Relaxed structures from a DFT study of interstitial F in amorphous InGaZnO4 (cooled at 3 K/ps)

They can include metastable forms and reference structures, such as a clean host or a free molecule. Learned potentials proposed many of the starting structures, and made any amorphous part.

A periodic cell (1 F, 24 Ga, 24 In, 96 O and 24 Zn atoms, charge -1), relaxed in r2SCAN:
169
Lattice="12.7568 0 0 0 12.7568 0 0 0 12.7568" pbc="T T T"
O 12.364 8.236 0.135
Zn 2.554 10.664 0.077
O 4.794 10.36 0.337
O 5.037 4.015 0.39
O 2.514 8.608 0.378
Ga 8.576 9.048 0.395
O 9.873 10.466 0.41
O 10.135 0.937 0.484
O 5.211 7.356 0.546
O 1.652 5.393 0.601
O 9.502 7.455 0.668
O 5.159 0.748 0.754
Zn 12.54 4.728 0.911
Ga 4.23 8.754 1.085
In 11.881 10.099 1.171
O 11.8 3.023 1.348
In 6.241 11.66 1.288
Zn 5.765 2.532 1.42
Ga 8.403 4.339 1.422
Zn 5.369 5.665 1.37
Zn 12.112 0.942 1.504
O 2.612 2.388 1.465
In 1.137 7.386 1.462
O 2.447 11.761 1.738
O 7.662 9.739 1.869
Zn 8.966 1.262 1.977
O 7.628 2.7 1.981
Zn 2.542 4.292 2.026
O 7.169 5.532 2.018
O 12.189 6.175 2.188
O 11.46 11.929 2.288
O 7.905 12.446 2.406
In 3.585 0.728 2.475
O 9.757 4.782 2.604
O 0.557 9.236 2.595
In 10.233 6.899 2.685
In 9.373 10.963 2.664
O 10.636 9.205 2.791
O 4.136 5.219 2.911
O 3.772 9.017 2.911
O 5.074 12.007 3.065
O 4.944 2.272 3.189
In 11.133 3.286 3.338
O 2.032 6.796 3.264
In 1.982 10.561 3.348
O 12.527 1.368 3.511
O 1.29 3.863 3.537
Ga 3.852 7.142 3.622
O 5.742 7.381 3.601
Zn 7.215 8.784 3.556
O 9.589 1.955 3.788
Ga 7.105 6.114 3.846
O 8.519 7.337 3.77
Zn 7.714 2.775 3.982
Ga 4.769 3.856 4.023
Ga 12.035 9.248 4.054
Zn 4.804 10.303 4.075
Zn 6.731 12.392 4.065
Ga 11.745 12.45 4.162
In 0.49 5.702 4.265
O 2.552 0.887 4.424
Ga 1.239 2.236 4.408
O 6.568 4.319 4.46
O 11.95 7.367 4.534
O 6.687 10.42 4.54
O 0.146 10.973 4.549
O 9.92 11.759 4.541
O 11.652 4.448 4.945
O 7.327 1.162 5.03
O 3.138 10.643 5.104
O 3.617 3.89 5.464
O 3.632 7.137 5.468
In 9.362 0.849 5.712
O 11.112 9.437 5.708
O 11.437 0.582 5.858
O 6.969 6.439 5.926
O 0.912 2.479 6.249
Zn 10.293 4.691 6.237
Ga 3.12 5.527 6.216
Ga 11.123 7.649 6.156
In 2.999 12.498 6.21
O 8.751 3.34 6.337
Zn 9.632 10.604 6.306
O 1.293 5.65 6.439
O 9.723 6.53 6.374
Zn 6.951 4.438 6.456
O 5.207 12.236 6.521
Zn 6.298 1.127 6.62
Zn 5.338 7.181 6.573
O 1.105 8.852 6.625
O 8.302 9.165 6.588
In 6.667 10.468 6.711
O 5.185 9.046 6.796
In 3.134 9.147 6.794
O 8.251 12.038 6.841
In 12.681 10.509 6.879
Ga 0.001 1.05 7.023
Ga 8.202 7.363 6.992
O 1.056 12.285 7.01
Zn 3.86 2.8 7.078
O 5.861 2.966 7.224
Zn 0.726 4 7.516
O 4.482 5.606 7.491
O 10.893 11.07 7.814
O 11.74 7.602 7.867
O 3.428 1.088 7.955
O 9.822 1.284 8.106
Ga 9.268 3.067 8.105
O 10.733 4.153 8.14
F 7.64 5.432 8.074
O 3.222 10.96 8.112
In 0.936 7.12 8.164
O 2.915 7.706 8.348
O 2.62 3.703 8.382
O 6.543 0.895 8.666
O 12.668 1.683 8.745
In 4.876 12.249 8.665
O 8.407 7.69 8.872
In 8.319 12.47 8.903
O 6.692 10.826 8.987
Ga 6.347 2.695 9.076
Ga 3.838 4.986 9.071
O 0.308 5.106 9.129
Zn 10.334 7.587 9.106
O 0.273 10.307 9.259
Ga 1.965 11.104 9.426
O 8.048 3.384 9.454
In 2.075 1.938 9.567
Ga 11.077 10.652 9.582
Ga 10.996 1.308 9.654
Zn 8.063 9.377 9.674
O 5.061 3.816 9.761
Ga 11.402 4.588 9.893
Zn 8.188 5.587 9.953
O 9.248 10.911 10.059
O 10.086 5.975 10.248
O 1.624 12.699 10.243
O 1.164 7.359 10.42
In 3.261 7.995 10.395
O 9.067 0.884 10.548
O 5.189 8.578 10.534
O 11.065 8.878 10.485
O 10.964 2.896 10.622
O 3.405 5.829 10.62
O 11.43 12.397 10.571
O 4.793 12.176 10.717
O 2.476 10.001 10.862
In 0.412 9.131 11.118
O 1.315 3.216 11.17
In 1.39 5.307 11.167
O 6.771 5.58 11.223
In 5.894 10.424 11.184
O 3.403 1.766 11.326
O 6.337 2.265 11.253
Zn 8.321 2.507 11.28
Ga 5.674 4.117 11.48
Ga 0.289 12.487 11.486
Zn 6.244 7.367 11.648
O 7.597 8.876 11.611
Ga 5.003 0.972 11.689
O 12.049 5.284 11.789
In 10.882 7.024 11.958
In 9.318 12.136 11.974
O 7.248 11.727 12.212
O 0.375 10.874 12.396
Ga 2.023 2.173 12.528
Zn 10.674 2.789 12.542
O 8.98 3.824 12.519
O 0.57 0.982 12.745

A periodic cell (1 F, 24 Ga, 24 In, 96 O and 24 Zn atoms, charge -1), relaxed in HSE06:
169
Lattice="12.7568 0 0 0 12.7568 0 0 0 12.7568" pbc="T T T"
O 12.374 8.242 0.13
Zn 2.533 10.654 0.105
O 5.061 4.015 0.38
O 2.51 8.621 0.413
Ga 8.584 9.058 0.386
O 4.811 10.359 0.354
O 9.884 10.469 0.398
O 10.12 0.925 0.486
O 1.633 5.402 0.603
O 5.198 7.357 0.556
O 9.518 7.467 0.639
O 5.165 0.75 0.744
Zn 12.516 4.746 0.912
Ga 4.231 8.759 1.095
In 11.886 10.092 1.167
In 6.24 11.678 1.284
Zn 5.758 2.531 1.427
O 11.79 3.029 1.355
Ga 8.393 4.32 1.423
Zn 5.372 5.664 1.373
Zn 12.114 0.945 1.506
O 2.618 2.381 1.458
In 1.134 7.389 1.469
O 2.456 11.761 1.77
O 7.696 9.73 1.878
Zn 8.956 1.257 1.986
O 7.622 2.694 2.006
Zn 2.53 4.291 2.026
O 7.171 5.518 2.02
O 12.174 6.197 2.192
O 11.461 11.917 2.282
O 7.913 12.425 2.403
In 3.584 0.734 2.489
O 9.761 4.78 2.573
In 10.211 6.894 2.646
O 0.558 9.242 2.592
In 9.388 10.956 2.646
O 10.643 9.197 2.78
O 4.133 5.217 2.91
O 3.776 9.013 2.92
O 5.083 12.025 3.056
O 4.929 2.282 3.191
In 11.117 3.29 3.333
O 2.03 6.785 3.257
In 1.973 10.556 3.358
O 12.524 1.36 3.513
O 1.286 3.863 3.543
Ga 3.85 7.141 3.624
O 5.742 7.372 3.594
Zn 7.215 8.777 3.555
O 9.596 1.954 3.799
Ga 7.1 6.11 3.842
O 8.524 7.318 3.756
Zn 7.716 2.775 4.006
Ga 4.766 3.864 4.027
Ga 12.034 9.239 4.046
Zn 4.79 10.326 4.067
Zn 6.747 12.377 4.06
Ga 11.749 12.44 4.153
In 0.485 5.7 4.255
O 2.556 0.902 4.435
Ga 1.229 2.236 4.409
O 6.561 4.326 4.468
O 6.668 10.415 4.543
O 0.143 10.965 4.539
O 9.923 11.745 4.523
O 11.996 7.376 4.554
O 11.638 4.461 4.918
O 7.344 1.147 5.04
O 3.128 10.659 5.106
O 3.622 3.9 5.467
O 3.636 7.131 5.464
In 9.368 0.801 5.689
O 11.124 9.432 5.704
O 11.431 0.564 5.854
O 6.972 6.456 5.931
O 0.884 2.482 6.241
Zn 10.294 4.705 6.237
Ga 3.116 5.531 6.212
Ga 11.151 7.65 6.158
In 2.995 12.505 6.213
O 8.738 3.388 6.346
Zn 9.637 10.585 6.31
O 1.295 5.652 6.446
O 9.738 6.551 6.382
Zn 6.952 4.454 6.469
O 5.205 12.232 6.532
Zn 6.307 1.118 6.625
Zn 5.329 7.178 6.585
O 8.284 9.177 6.553
O 1.122 8.88 6.652
In 6.658 10.467 6.709
O 5.178 9.05 6.81
In 3.14 9.17 6.81
O 8.26 12.032 6.848
In 12.687 10.515 6.867
Ga 12.752 1.048 7.015
Ga 8.212 7.387 6.973
O 1.051 12.287 6.984
Zn 3.86 2.804 7.082
O 5.857 2.958 7.222
Zn 0.737 4.003 7.522
O 4.451 5.61 7.503
O 10.91 11.041 7.811
O 3.426 1.08 7.949
O 11.765 7.585 7.862
O 9.824 1.284 8.107
Ga 9.275 3.06 8.091
O 10.732 4.15 8.139
F 7.526 5.467 8.12
O 3.22 10.971 8.128
In 0.95 7.12 8.169
O 2.909 7.726 8.347
O 2.618 3.681 8.396
O 6.546 0.895 8.666
O 12.672 1.668 8.74
In 4.878 12.251 8.664
O 8.439 7.719 8.839
In 8.316 12.467 8.901
O 6.696 10.828 8.983
Ga 6.347 2.697 9.066
Ga 3.831 4.968 9.078
O 0.307 5.107 9.141
Zn 10.354 7.582 9.097
O 0.274 10.32 9.285
O 8.05 3.38 9.433
Ga 1.97 11.098 9.445
Ga 11 1.309 9.648
In 2.073 1.927 9.572
Ga 11.087 10.657 9.584
Zn 8.062 9.383 9.679
O 5.07 3.819 9.765
Ga 11.4 4.586 9.891
Zn 8.192 5.587 9.95
O 9.26 10.917 10.052
O 10.091 5.977 10.248
O 1.622 12.697 10.246
O 1.169 7.365 10.421
In 3.261 7.993 10.378
O 9.065 0.867 10.543
O 11.077 8.873 10.484
O 10.966 2.893 10.62
O 3.379 5.834 10.602
O 5.173 8.59 10.559
O 11.434 12.404 10.565
O 4.82 12.179 10.709
O 2.475 9.988 10.87
In 0.418 9.131 11.118
O 6.333 2.263 11.24
O 1.338 3.22 11.171
In 1.381 5.309 11.171
O 6.777 5.587 11.227
In 5.888 10.425 11.198
O 3.394 1.741 11.322
Zn 8.316 2.496 11.255
Ga 5.699 4.117 11.477
Ga 0.286 12.483 11.483
O 7.593 8.883 11.612
Ga 5.002 0.975 11.684
Zn 6.236 7.373 11.662
O 12.044 5.298 11.787
In 10.897 7.041 11.939
In 9.313 12.134 11.97
O 7.257 11.705 12.224
O 0.376 10.874 12.398
Ga 2.024 2.163 12.525
Zn 10.663 2.774 12.545
O 8.96 3.787 12.526
O 0.569 0.978 12.739

A periodic cell (24 Ga, 24 In, 96 O and 24 Zn atoms), relaxed in r2SCAN:
168
Lattice="12.7568 0 0 0 12.7568 0 0 0 12.7568" pbc="T T T"
Zn 2.568 10.67 0.092
O 12.396 8.227 0.163
O 4.984 3.954 0.336
O 4.826 10.36 0.345
O 2.533 8.62 0.417
Ga 8.599 9.032 0.416
O 9.884 10.458 0.424
O 10.152 0.932 0.46
O 1.683 5.395 0.638
O 5.224 7.364 0.573
O 5.199 0.75 0.748
O 9.527 7.438 0.705
Zn 12.583 4.703 0.952
Ga 4.251 8.769 1.11
In 11.894 10.09 1.186
Ga 8.442 4.319 1.325
Zn 5.26 5.619 1.257
In 6.266 11.66 1.29
Zn 5.787 2.534 1.404
O 11.791 3.016 1.351
Zn 12.137 0.936 1.515
O 2.638 2.37 1.487
In 1.171 7.386 1.5
O 7.136 5.505 1.777
O 2.489 11.755 1.758
O 7.662 2.701 1.927
O 7.688 9.697 1.909
Zn 8.991 1.242 1.959
Zn 2.552 4.272 2.048
O 12.211 6.163 2.211
O 11.467 11.922 2.296
O 7.927 12.437 2.412
In 3.628 0.727 2.496
O 9.714 4.786 2.584
O 0.573 9.235 2.618
In 10.267 6.896 2.726
In 9.385 10.946 2.672
O 10.646 9.185 2.817
O 4.167 5.225 2.895
O 3.85 8.989 2.948
O 5.117 12.006 3.084
O 5.011 2.29 3.196
In 11.117 3.288 3.33
O 2.065 6.798 3.305
In 1.996 10.566 3.364
O 12.537 1.364 3.511
O 1.297 3.862 3.542
Ga 7.135 6.03 3.542
Zn 7.223 8.746 3.6
Ga 3.898 7.135 3.667
O 5.81 7.309 3.721
O 9.59 1.948 3.78
O 8.502 7.24 3.81
Zn 7.714 2.762 3.929
Ga 4.798 3.875 4.021
Ga 12.05 9.254 4.077
Zn 4.842 10.309 4.104
Zn 6.777 12.377 4.081
Ga 11.758 12.446 4.164
In 0.501 5.705 4.271
O 2.581 0.899 4.429
Ga 1.247 2.231 4.403
O 6.626 4.391 4.415
O 11.947 7.367 4.548
O 9.93 11.748 4.549
O 6.738 10.398 4.578
O 0.159 10.975 4.561
O 11.639 4.467 4.915
O 7.348 1.18 5.03
O 3.16 10.65 5.107
O 3.637 3.9 5.448
O 3.67 7.13 5.509
In 9.374 0.829 5.699
O 11.118 9.446 5.732
O 11.443 0.583 5.855
O 0.91 2.485 6.24
Zn 10.311 4.741 6.217
Ga 3.091 5.524 6.197
Ga 11.163 7.664 6.189
In 3.016 12.504 6.215
O 8.757 3.431 6.341
Zn 9.663 10.629 6.34
Zn 6.988 4.379 6.418
O 1.268 5.649 6.445
O 9.733 6.573 6.398
O 5.229 12.227 6.527
Zn 6.303 1.119 6.609
O 1.109 8.846 6.613
O 6.952 6.254 6.705
In 6.666 10.468 6.744
Zn 5.292 7.152 6.817
O 5.198 9.036 6.781
In 3.142 9.156 6.783
O 8.346 9.202 6.812
O 8.258 12.036 6.839
In 12.707 10.516 6.894
Ga 0.013 1.05 7.013
O 1.073 12.293 7.004
Zn 3.841 2.809 7.07
Ga 8.266 7.414 7.105
O 5.858 2.97 7.182
Zn 0.705 3.995 7.525
O 4.348 5.568 7.548
O 10.927 11.111 7.832
O 11.761 7.611 7.902
O 3.454 1.086 7.95
O 9.808 1.316 8.082
Ga 9.316 3.099 8.084
O 10.775 4.191 8.125
O 3.236 10.966 8.118
In 0.963 7.127 8.185
O 2.57 3.642 8.395
O 2.924 7.764 8.374
O 6.574 0.923 8.65
O 12.664 1.668 8.74
In 4.884 12.266 8.67
In 8.317 12.448 8.9
Ga 6.347 2.722 9.033
O 8.415 7.508 9.003
O 6.706 10.817 9.004
Ga 3.75 4.926 9.114
O 0.337 5.111 9.154
Zn 10.394 7.559 9.176
O 8.007 3.62 9.311
O 0.293 10.292 9.27
Ga 1.988 11.088 9.443
Ga 11 1.287 9.631
In 2.074 1.909 9.584
Ga 11.097 10.644 9.591
O 5.027 3.781 9.739
Zn 8.091 9.318 9.697
Ga 11.444 4.574 9.904
O 9.257 10.885 10.05
Zn 8.241 5.631 10.061
O 10.145 5.95 10.3
O 1.624 12.684 10.252
O 1.185 7.352 10.447
In 3.281 7.991 10.42
O 9.07 0.893 10.512
O 5.213 8.572 10.538
O 11.08 8.88 10.514
O 10.954 2.886 10.589
O 11.426 12.39 10.585
O 3.412 5.812 10.66
O 4.83 12.181 10.717
O 2.498 9.999 10.887
In 0.43 9.126 11.138
O 6.383 2.28 11.2
Zn 8.351 2.538 11.198
O 1.337 3.205 11.195
In 1.404 5.301 11.211
O 6.736 5.577 11.197
In 5.916 10.422 11.185
O 3.427 1.75 11.331
Ga 5.657 4.099 11.444
Ga 0.292 12.481 11.501
O 7.622 8.852 11.63
Ga 5.041 0.978 11.682
Zn 6.25 7.37 11.675
O 12.079 5.245 11.832
In 10.93 6.988 12.026
In 9.34 12.131 11.96
O 7.279 11.713 12.216
O 9.027 3.841 12.426
O 0.384 10.87 12.411
Ga 2.058 2.157 12.543
Zn 10.713 2.77 12.516
O 0.59 0.977 12.755
